Relaxed surfaces of CsAgZrTe2S (Pnma)

Miller indices refer to the conventional cell with roughly a = 16.4 Å, b = 4.1 Å, c = 10.9 Å. A slab's termination, or an adsorbate's site, needn't be the most stable one. Unless it was free, the lattice is the bulk crystal's, which may come from another functional.

A (100) slab (8 Ag, 8 Cs, 8 S, 16 Te and 8 Zr atoms), relaxed in r2SCAN+rVV10:
48
Lattice="8.1749 0 0 0 10.8956 0 0 0 32.9071" pbc="T T F"
Cs 0.968 0.819 8.541
Cs 3.109 5.917 8.538
Te 0.994 8.406 10.139
Te 5.141 8.495 10.116
Te 0.987 3.886 10.725
Te 5.176 3.872 10.68
S 7.17 0.749 11.211
S 3.053 0.752 11.193
Ag 5.135 6.487 12.022
Ag 1.018 6.453 12.107
Zr 3.081 9.204 12.111
Zr 7.145 9.215 12.143
Zr 5.11 1.658 12.483
Ag 3.112 4.456 12.517
Zr 1.029 1.655 12.567
Ag 7.132 4.473 12.625
S 1.033 10.118 13.479
S 5.103 10.13 13.471
Te 3.09 6.991 13.94
Te 7.143 7.008 13.977
Te 3.091 2.491 14.472
Te 7.137 2.454 14.497
Cs 3.063 10.277 16.415
Cs 7.148 10.26 16.445
Cs 1.027 4.812 16.462
Cs 5.112 4.829 16.492
Te 1.038 7.902 18.41
Te 5.084 7.939 18.435
Te 1.032 1.561 18.93
Te 5.085 1.543 18.967
S 3.072 4.682 19.436
S 7.142 4.67 19.428
Zr 7.146 7.103 20.34
Ag 1.043 9.921 20.283
Zr 3.065 7.106 20.424
Ag 5.063 9.903 20.39
Ag 7.157 1.005 20.8
Zr 1.03 3.767 20.764
Zr 5.094 3.756 20.796
Ag 3.04 1.039 20.885
S 1.005 6.197 21.697
S 5.122 6.2 21.714
Te 2.999 9.32 22.227
Te 7.188 9.334 22.182
Te 3.034 3.047 22.791
Te 7.181 2.958 22.768
Cs 5.066 0.469 24.369
Cs 7.207 6.266 24.366

A (100) slab (4 Ag, 4 Cs, 4 S, 8 Te and 4 Zr atoms), relaxed in r2SCAN+rVV10 with the first 9 atoms held:
24
Lattice="4.0875 0 0 0 10.8956 0 0 0 30.8969" pbc="T T F"
Zr 3.066 9.218 12.171
Zr 1.022 1.677 12.488
Ag 3.066 4.452 12.547
S 1.022 10.153 13.491
Te 3.066 6.999 13.992
Te 3.066 2.469 14.458
Cs 3.066 10.266 16.438
Cs 1.022 4.818 16.469
Te 1.022 7.916 18.449
Cs 1.022 0.818 8.478
Cs 3.066 5.957 8.461
Te 1.022 8.445 10.145
Te 1.022 3.906 10.639
S 3.066 0.722 11.1
Ag 1.022 6.473 12.115
Te 1.022 1.59 18.84
S 3.066 4.705 19.369
Ag 1.022 9.965 20.326
Zr 3.066 7.054 20.416
Ag 3.066 1.073 20.715
Zr 1.022 3.828 20.818
S 1.022 6.235 21.74
Te 3.066 9.45 22.147
Te 3.066 2.966 22.7

A (210) slab (12 Ag, 12 Cs, 12 S, 24 Te and 12 Zr atoms), relaxed in r2SCAN+rVV10 with the first 24 atoms held:
72
Lattice="10.8956 0 0 0 18.4113 0 0 0 26.5681" pbc="T T F"
S 4.705 3.173 11.852
S 0.742 12.379 11.852
Zr 7.125 4.073 12.298
Zr 9.218 13.278 12.298
Cs 0.63 8.831 12.375
Cs 4.818 18.037 12.375
Ag 0.996 4.409 12.465
Ag 4.452 13.615 12.465
Te 9.345 5.704 13.107
Te 6.999 14.91 13.107
Te 7.916 1.399 13.254
Te 2.979 6.122 13.314
Te 8.427 10.605 13.254
Te 2.469 15.328 13.314
Te 1.551 1.818 13.462
Te 3.897 11.023 13.462
Ag 9.9 3.112 14.103
Ag 6.444 12.318 14.103
Cs 6.077 7.896 14.193
Cs 10.266 17.102 14.193
Zr 3.77 3.449 14.27
Zr 1.677 12.655 14.27
S 6.19 4.349 14.716
S 10.153 13.554 14.716
S 4.855 5.073 8.182
S 0.593 14.279 8.182
Cs 4.634 1.591 8.395
Cs 0.814 10.797 8.395
Te 9.138 7.366 8.594
Te 7.205 16.571 8.594
Zr 7.004 5.611 9.057
Zr 9.339 14.817 9.057
Ag 0.826 6.432 9.165
Ag 4.622 15.638 9.165
Te 7.915 3.081 9.602
Te 8.429 12.287 9.602
Te 1.475 3.781 9.673
Te 2.942 8.01 9.686
Te 3.973 12.987 9.673
Te 2.506 17.216 9.686
Cs 10.328 0.546 10.414
Cs 6.015 9.751 10.414
Ag 9.798 4.938 10.469
Zr 3.67 5.408 10.487
Ag 6.546 14.143 10.469
Zr 1.778 14.613 10.487
S 6.137 6.229 11.208
S 10.207 15.435 11.208
S 4.759 1.293 15.36
S 0.689 10.498 15.36
Zr 7.225 2.114 16.081
Ag 1.098 2.584 16.099
Zr 9.118 11.32 16.081
Ag 4.35 11.79 16.099
Cs 0.567 6.976 16.154
Cs 4.881 16.182 16.154
Te 9.421 3.74 16.896
Te 8.389 8.717 16.883
Te 6.923 12.946 16.896
Te 7.954 17.923 16.883
Te 2.981 4.441 16.967
Te 2.467 13.646 16.967
Ag 10.07 1.089 17.404
Ag 6.274 10.295 17.404
Zr 3.892 1.91 17.511
Zr 1.556 11.116 17.511
Te 1.757 0.156 17.975
Te 3.691 9.362 17.975
Cs 6.262 5.931 18.174
Cs 10.082 15.137 18.174
S 6.04 2.449 18.386
S 10.303 11.654 18.386
